Relaxed structures from a DFT study of Pd on W's site at the 1/2⟨111⟩ edge dislocation in W (Im-3m)

They can include metastable forms and reference structures, such as a clean host or a free molecule. Learned potentials proposed many of the starting structures, and made any amorphous part.

The defect in the dipole's cell (PdW608), relaxed in PBEsol with the first 428 atoms held:
609
Lattice="39.8148 0 0 0.4843 31.2347 -2.5757 0 0 7.7272" pbc="T T T"
W 19.298 15.622 -1.289
W 0.711 15.689 -1.291
W 3.355 15.82 -1.294
W 16.659 15.759 -1.286
W 6.01 15.929 -1.294
W 14.012 15.882 -1.284
W 8.679 15.984 -1.291
W 11.351 15.967 -1.287
W 0.592 20.234 -1.29
W 3.272 20.339 -1.292
W 16.762 20.297 -1.286
W 5.967 20.417 -1.292
W 11.377 20.444 -1.288
W 14.076 20.389 -1.286
W 8.672 20.455 -1.29
W 0.388 24.712 -1.285
W 3.152 24.807 -1.289
W 16.925 24.777 -1.291
W 5.909 24.88 -1.291
W 8.663 24.918 -1.29
W 11.415 24.911 -1.289
W 14.168 24.861 -1.289
W 19.92 29.047 -1.291
W 40.011 29.091 -1.287
W 3.028 29.21 -1.289
W 17.08 29.177 -1.29
W 5.849 29.31 -1.29
W 14.257 29.289 -1.29
W 8.653 29.368 -1.291
W 11.45 29.361 -1.29
W 5.374 9.097 -0.057
W 7.901 9.272 -0.063
W 0.574 0.068 -0.001
W 17.627 0.074 -0.002
W 3.426 0.197 -0.001
W 14.772 0.211 -0.003
W 6.273 0.311 -0.003
W 11.928 0.324 0
W 9.102 0.365 -0.002
W 26.237 4.12 -0.001
W 29.012 4.095 0
W 31.789 4.123 0.001
W 23.455 4.192 0
W 34.573 4.195 0
W 20.657 4.295 0.002
W 37.372 4.295 -0.003
W 0.37 4.408 -0.006
W 17.84 4.415 0.005
W 3.21 4.536 -0.01
W 14.991 4.553 0.006
W 6.105 4.687 -0.01
W 12.079 4.715 -0.001
W 9.093 4.819 0
W 23.569 8.638 -0.002
W 26.292 8.576 -0.002
W 29.019 8.553 -0.001
W 31.748 8.574 0.001
W 34.474 8.634 0.002
W 20.855 8.729 0.001
W 37.193 8.722 -0.002
W 18.154 8.838 0.008
W 39.901 8.827 -0.008
W 2.76 8.949 -0.023
W 15.489 8.968 0.026
W 10.375 9.293 0.041
W 37.052 13.234 0.002
W 21.007 13.252 -0.003
W 18.364 13.384 -0.001
W 39.701 13.363 0
W 2.523 13.502 -0.004
W 15.731 13.528 0.002
W 5.157 13.643 -0.005
W 7.801 13.742 -0.004
W 13.098 13.666 0.002
W 10.452 13.753 0
W 18.472 17.949 0.001
W 39.592 17.923 -0.003
W 2.43 18.047 -0.005
W 5.097 18.148 -0.005
W 15.82 18.071 0.002
W 7.779 18.21 -0.003
W 10.468 18.217 0
W 13.151 18.166 0.002
W 2.308 22.552 -0.002
W 5.031 22.632 -0.004
W 15.933 22.578 -0.001
W 7.758 22.681 -0.003
W 10.486 22.687 -0.001
W 13.212 22.651 0
W 18.875 26.91 -0.005
W 39.164 26.873 0.003
W 2.158 26.983 0
W 16.072 27.02 -0.002
W 4.952 27.076 -0.002
W 7.733 27.134 -0.003
W 10.508 27.145 -0.002
W 13.285 27.104 -0.001
W 21.919 31.124 0
W 36.119 31.087 -0.002
W 38.972 31.217 -0.001
W 12.895 9.13 0.063
W 7.845 6.914 1.249
W 25.276 1.925 1.288
W 28.078 1.872 1.288
W 30.875 1.887 1.288
W 22.458 2.027 1.288
W 33.685 1.962 1.288
W 36.509 2.071 1.286
W 19.623 2.152 1.289
W 39.346 2.193 1.285
W 2.385 2.325 1.284
W 16.77 2.29 1.288
W 13.895 2.44 1.286
W 5.261 2.468 1.286
W 8.141 2.579 1.282
W 11.014 2.568 1.288
W 28.098 6.325 1.287
W 30.85 6.332 1.288
W 22.591 6.436 1.289
W 25.346 6.362 1.287
W 33.605 6.383 1.288
W 19.829 6.534 1.292
W 36.365 6.465 1.286
W 17.058 6.646 1.3
W 39.13 6.564 1.281
W 2.091 6.674 1.271
W 4.908 6.789 1.259
W 14.248 6.765 1.31
W 11.331 6.902 1.325
W 25.418 10.831 1.284
W 28.12 10.79 1.286
W 30.826 10.796 1.288
W 33.528 10.847 1.29
W 22.728 10.913 1.284
W 36.219 10.936 1.29
W 20.054 11.022 1.287
W 38.894 11.047 1.287
W 17.401 11.149 1.293
W 1.731 11.175 1.279
W 4.355 11.326 1.27
W 14.775 11.3 1.302
W 6.958 11.479 1.267
W 9.565 11.543 1.288
W 12.173 11.461 1.306
W 38.766 15.598 1.287
W 1.592 15.734 1.284
W 17.539 15.714 1.289
W 14.896 15.844 1.292
W 4.239 15.86 1.281
W 12.24 15.945 1.29
W 6.899 15.955 1.283
W 9.57 15.986 1.287
W 1.483 20.271 1.284
W 17.653 20.261 1.288
W 4.169 20.369 1.283
W 6.868 20.435 1.285
W 12.278 20.431 1.289
W 14.973 20.361 1.29
W 9.574 20.457 1.287
W 1.309 24.746 1.289
W 17.845 24.745 1.283
W 4.072 24.835 1.286
W 15.086 24.836 1.286
W 6.828 24.898 1.285
W 9.58 24.921 1.286
W 12.332 24.899 1.287
W 38.115 29.006 1.289
W 1.141 29.131 1.288
W 18.025 29.135 1.285
W 3.97 29.246 1.286
W 6.786 29.336 1.285
W 12.383 29.343 1.285
W 15.196 29.255 1.286
W 9.586 29.374 1.285
W 3.644 8.994 2.544
W 6.228 9.16 2.504
W 8.746 9.3 2.54
W 18.579 0.028 2.575
W 1.525 0.112 2.575
W 4.377 0.238 2.574
W 15.724 0.166 2.573
W 7.218 0.338 2.571
W 12.874 0.291 2.574
W 10.042 0.362 2.574
W 27.163 4.106 2.575
W 29.937 4.099 2.576
W 32.716 4.143 2.576
W 24.384 4.164 2.575
W 35.505 4.226 2.575
W 21.591 4.258 2.577
W 38.308 4.331 2.572
W 1.313 4.449 2.568
W 18.781 4.373 2.579
W 15.946 4.505 2.583
W 4.167 4.583 2.566
W 7.089 4.737 2.574
W 13.058 4.661 2.581
W 10.076 4.81 2.566
W 24.476 8.614 2.573
W 27.2 8.563 2.574
W 29.928 8.555 2.576
W 32.656 8.59 2.577
W 21.758 8.696 2.575
W 35.381 8.661 2.577
W 19.052 8.8 2.581
W 38.098 8.755 2.572
W 0.982 8.865 2.564
W 16.375 8.921 2.593
W 13.754 9.07 2.625
W 11.222 9.255 2.642
W 21.891 13.211 2.572
W 19.244 13.339 2.574
W 37.936 13.276 2.577
W 0.766 13.408 2.574
W 16.608 13.479 2.577
W 3.401 13.55 2.571
W 13.976 13.623 2.578
W 6.037 13.683 2.571
W 11.336 13.732 2.577
W 8.685 13.758 2.573
W 0.66 17.966 2.572
W 16.705 18.033 2.577
W 3.317 18.084 2.57
W 14.043 18.138 2.578
W 5.99 18.174 2.571
W 8.675 18.219 2.573
W 11.364 18.205 2.576
W 0.498 22.487 2.577
W 16.838 22.548 2.574
W 3.215 22.581 2.572
W 14.12 22.63 2.576
W 5.939 22.653 2.572
W 8.667 22.688 2.573
W 11.395 22.68 2.575
W 40.102 26.911 2.577
W 3.09 27.016 2.574
W 17.005 26.986 2.572
W 5.88 27.1 2.573
W 8.658 27.144 2.573
W 11.433 27.137 2.574
W 14.212 27.08 2.574
W 22.871 31.078 2.576
W 37.07 31.13 2.574
W 20.015 31.216 2.575
W 3.022 6.712 3.841
W 5.87 6.835 3.829
W 5.223 11.382 3.842
W 7.826 11.514 3.846
W 26.212 1.9 3.864
W 29.01 1.869 3.864
W 31.81 1.906 3.864
W 23.399 1.989 3.863
W 34.625 1.996 3.863
W 20.57 2.109 3.864
W 37.454 2.111 3.861
W 0.48 2.236 3.86
W 17.724 2.243 3.864
W 3.342 2.372 3.86
W 14.856 2.39 3.862
W 6.223 2.512 3.862
W 11.973 2.532 3.86
W 9.099 2.584 3.859
W 26.263 6.345 3.862
W 29.015 6.322 3.863
W 31.768 6.345 3.864
W 23.51 6.408 3.863
W 34.524 6.407 3.863
W 20.75 6.499 3.866
W 37.286 6.497 3.86
W 0.238 6.599 3.854
W 17.984 6.607 3.872
W 15.193 6.724 3.884
W 8.96 6.919 3.85
W 12.319 6.864 3.899
W 26.318 10.813 3.861
W 29.022 10.786 3.862
W 31.728 10.808 3.864
W 23.624 10.882 3.859
W 34.427 10.874 3.866
W 20.943 10.983 3.861
W 37.113 10.971 3.865
W 18.283 11.105 3.866
W 39.78 11.088 3.86
W 2.609 11.222 3.852
W 15.648 11.246 3.874
W 13.041 11.413 3.883
W 10.437 11.53 3.874
W 39.646 15.643 3.862
W 18.419 15.668 3.863
W 2.473 15.778 3.858
W 15.778 15.802 3.867
W 5.124 15.897 3.857
W 13.127 15.916 3.867
W 7.788 15.974 3.86
W 10.46 15.981 3.864
W 2.377 20.306 3.859
W 15.868 20.331 3.865
W 5.068 20.395 3.859
W 7.77 20.447 3.861
W 13.178 20.412 3.865
W 10.476 20.453 3.863
W 2.231 24.778 3.863
W 16.005 24.808 3.861
W 4.99 24.859 3.861
W 7.746 24.911 3.861
W 10.498 24.919 3.862
W 13.25 24.882 3.862
W 39.063 29.049 3.864
W 18.971 29.092 3.86
W 2.086 29.171 3.863
W 16.137 29.217 3.861
W 4.91 29.28 3.861
W 13.319 29.319 3.861
W 7.72 29.356 3.861
W 10.518 29.371 3.861
W 16.676 0.12 5.149
W 5.325 0.277 5.149
W 13.822 0.253 5.149
W 8.161 0.356 5.148
W 36.438 4.259 5.149
W 39.246 4.369 5.146
W 2.259 4.491 5.142
W 5.133 4.634 5.141
W 11.078 4.768 5.137
W 25.384 8.593 5.149
W 39.001 8.79 5.146
W 1.873 8.905 5.135
W 4.513 9.043 5.108
W 7.064 9.223 5.073
W 20.125 13.295 5.148
W 1.645 13.455 5.149
W 4.278 13.598 5.146
W 6.918 13.717 5.147
W 1.544 18.008 5.147
W 4.206 18.118 5.146
W 6.884 18.195 5.147
W 17.742 22.515 5.148
W 4.122 22.608 5.147
W 6.848 22.669 5.148
W 17.939 26.949 5.147
W 6.806 27.119 5.148
W 9.583 27.148 5.149
W 15.141 27.052 5.149
W 39.438 0.025 5.15
W 2.475 0.155 5.151
W 10.984 0.347 5.151
W 25.311 4.14 5.151
W 28.088 4.098 5.151
W 30.863 4.108 5.152
W 22.524 4.224 5.152
W 33.644 4.167 5.151
W 19.72 4.334 5.154
W 16.896 4.459 5.158
W 14.028 4.606 5.156
W 8.095 4.783 5.159
W 28.11 8.556 5.15
W 30.838 8.562 5.152
W 33.565 8.611 5.153
W 22.663 8.666 5.15
W 36.287 8.69 5.151
W 19.952 8.763 5.154
W 17.263 8.878 5.163
W 14.616 9.017 5.187
W 12.057 9.2 5.225
W 9.556 9.3 5.156
W 36.167 13.195 5.154
W 38.819 13.319 5.152
W 17.486 13.431 5.151
W 14.854 13.577 5.154
W 12.218 13.703 5.154
W 9.568 13.762 5.15
W 17.589 17.992 5.153
W 14.932 18.106 5.154
W 9.572 18.221 5.15
W 12.259 18.189 5.153
W 1.403 22.52 5.151
W 15.027 22.606 5.151
W 9.577 22.69 5.15
W 12.304 22.668 5.151
W 1.223 26.947 5.152
W 4.022 27.047 5.15
W 12.358 27.123 5.15
W 35.168 31.045 5.15
W 20.968 31.17 5.151
W 38.021 31.173 5.15
W 27.145 1.883 6.44
W 29.943 1.875 6.44
W 32.746 1.932 6.439
W 24.338 1.955 6.439
W 35.567 2.032 6.438
W 21.515 2.067 6.44
W 18.675 2.197 6.44
W 38.399 2.151 6.436
W 1.431 2.28 6.436
W 15.814 2.339 6.439
W 4.301 2.42 6.437
W 12.933 2.49 6.436
W 7.182 2.55 6.436
W 10.057 2.582 6.439
W 27.181 6.332 6.438
W 29.933 6.325 6.439
W 24.428 6.383 6.439
W 32.686 6.362 6.44
W 35.444 6.435 6.438
W 21.671 6.467 6.441
W 38.208 6.53 6.435
W 1.163 6.636 6.426
W 18.907 6.569 6.446
W 3.961 6.749 6.413
W 6.849 6.882 6.393
W 27.219 10.799 6.437
W 29.924 10.788 6.439
W 32.629 10.825 6.441
W 21.835 10.947 6.436
W 24.52 10.855 6.435
W 35.324 10.903 6.442
W 38.005 11.008 6.439
W 0.849 11.131 6.433
W 19.167 11.063 6.44
W 16.523 11.196 6.447
W 3.483 11.273 6.424
W 6.089 11.435 6.417
W 8.694 11.537 6.429
W 16.128 6.685 6.456
W 13.293 6.811 6.466
W 10.273 6.922 6.451
W 13.906 11.357 6.457
W 11.304 11.501 6.455
W 29.904 19.695 -1.288
W 27.303 19.757 -1.296
W 32.502 19.819 -1.255
W 24.692 19.892 -1.313
W 22.075 20.05 -1.301
W 35.108 19.974 -1.271
W 37.746 20.112 -1.282
W 19.43 20.181 -1.292
W 28.334 24.253 -1.301
W 25.296 24.444 -1.331
W 34.643 24.497 -1.26
W 22.467 24.561 -1.31
W 37.436 24.606 -1.275
W 19.689 24.674 -1.298
W 28.541 28.648 -1.29
W 25.666 28.749 -1.29
W 31.409 28.685 -1.283
W 34.294 28.824 -1.286
W 22.782 28.905 -1.291
W 37.165 28.963 -1.285
W 31.787 24.36 -1.232
W 26.529 22.076 -0.11
W 29.024 13.023 -0.001
W 31.712 13.05 0.003
W 23.664 13.138 -0.005
W 26.338 13.056 -0.005
W 34.39 13.125 0.003
W 26.377 17.541 -0.008
W 29.027 17.48 -0.001
W 31.679 17.529 0.007
W 34.315 17.649 0.007
W 23.743 17.669 -0.009
W 21.112 17.814 -0.003
W 36.949 17.789 0.003
Pd 29.03 21.898 -0.006
W 23.981 22.23 -0.043
W 34.075 22.206 0.045
W 36.718 22.338 0.017
W 21.335 22.366 -0.016
W 18.645 22.48 -0.005
W 39.41 22.451 0.005
W 27.526 26.447 0.003
W 30.504 26.436 -0.002
W 24.569 26.641 -0.012
W 33.467 26.615 0.014
W 21.701 26.786 -0.01
W 36.338 26.753 0.01
W 27.613 30.891 -0.002
W 30.433 30.882 0.003
W 24.776 30.988 -0.001
W 33.267 30.964 0.002
W 31.53 22.056 0.112
W 26.249 24.376 1.236
W 25.469 15.328 1.281
W 28.136 15.263 1.285
W 30.808 15.271 1.291
W 33.472 15.349 1.294
W 22.819 15.444 1.282
W 36.122 15.466 1.291
W 20.178 15.576 1.285
W 28.153 19.703 1.287
W 30.755 19.745 1.295
W 25.557 19.837 1.254
W 33.366 19.87 1.313
W 22.95 20 1.271
W 35.984 20.024 1.301
W 20.313 20.139 1.281
W 38.629 20.154 1.291
W 29.677 24.253 1.306
W 32.739 24.423 1.335
W 23.399 24.522 1.262
W 35.575 24.533 1.311
W 20.61 24.638 1.275
W 38.357 24.642 1.297
W 29.497 28.645 1.292
W 26.629 28.701 1.284
W 32.372 28.729 1.29
W 23.742 28.854 1.286
W 35.254 28.873 1.29
W 20.871 29.001 1.284
W 27.387 21.989 2.438
W 24.85 22.176 2.519
W 27.232 13.038 2.572
W 29.92 13.026 2.576
W 24.554 13.106 2.57
W 32.606 13.069 2.579
W 35.278 13.16 2.579
W 27.256 17.503 2.573
W 29.913 17.49 2.577
W 24.621 17.626 2.567
W 32.555 17.569 2.58
W 35.192 17.695 2.582
W 21.989 17.766 2.57
W 37.828 17.834 2.577
W 19.353 17.905 2.576
W 29.853 21.939 2.647
W 22.223 22.323 2.553
W 34.949 22.252 2.609
W 19.546 22.444 2.568
W 37.613 22.378 2.588
W 28.528 26.402 2.573
W 31.5 26.494 2.582
W 25.542 26.581 2.566
W 22.65 26.741 2.564
W 34.433 26.665 2.589
W 37.284 26.794 2.584
W 19.814 26.871 2.569
W 25.724 30.95 2.573
W 28.553 30.875 2.575
W 31.375 30.901 2.58
W 34.217 31.003 2.577
W 32.357 22.092 2.657
W 26.424 19.791 3.835
W 23.824 19.946 3.842
W 27.269 24.324 3.816
W 24.348 24.48 3.832
W 21.538 24.599 3.845
W 26.355 15.299 3.859
W 29.026 15.254 3.863
W 31.698 15.29 3.867
W 23.7 15.401 3.857
W 34.357 15.385 3.868
W 21.057 15.531 3.86
W 37.004 15.51 3.866
W 29.029 19.693 3.863
W 31.633 19.776 3.892
W 34.235 19.922 3.885
W 21.196 20.096 3.854
W 36.862 20.069 3.872
W 18.543 20.222 3.862
W 39.516 20.195 3.864
W 30.758 24.314 3.915
W 33.691 24.457 3.897
W 36.507 24.569 3.882
W 18.766 24.71 3.857
W 39.281 24.678 3.869
W 27.587 28.665 3.859
W 30.451 28.655 3.87
W 24.706 28.799 3.863
W 33.331 28.774 3.865
W 36.211 28.919 3.866
W 21.826 28.954 3.861
W 28.129 13.028 5.149
W 25.445 13.078 5.147
W 22.777 13.174 5.146
W 28.141 17.494 5.149
W 25.502 17.584 5.146
W 22.867 17.717 5.144
W 20.233 17.86 5.15
W 28.207 21.944 5.072
W 25.704 22.116 5.074
W 23.107 22.279 5.12
W 20.441 22.407 5.139
W 26.533 26.512 5.147
W 23.604 26.694 5.138
W 20.755 26.829 5.143
W 26.67 30.916 5.148
W 30.818 13.033 5.153
W 33.499 13.096 5.155
W 30.799 17.495 5.153
W 33.436 17.608 5.159
W 36.071 17.742 5.157
W 38.709 17.879 5.151
W 33.208 22.152 5.211
W 35.832 22.295 5.176
W 38.508 22.414 5.159
W 29.503 26.397 5.158
W 32.492 26.559 5.162
W 35.388 26.71 5.164
W 38.226 26.834 5.157
W 29.494 30.872 5.153
W 32.32 30.93 5.155
W 23.825 31.031 5.151
W 30.674 21.975 5.287
W 27.245 15.277 6.435
W 29.916 15.26 6.441
W 32.586 15.316 6.444
W 24.584 15.363 6.431
W 35.24 15.425 6.443
W 21.937 15.486 6.434
W 37.885 15.554 6.44
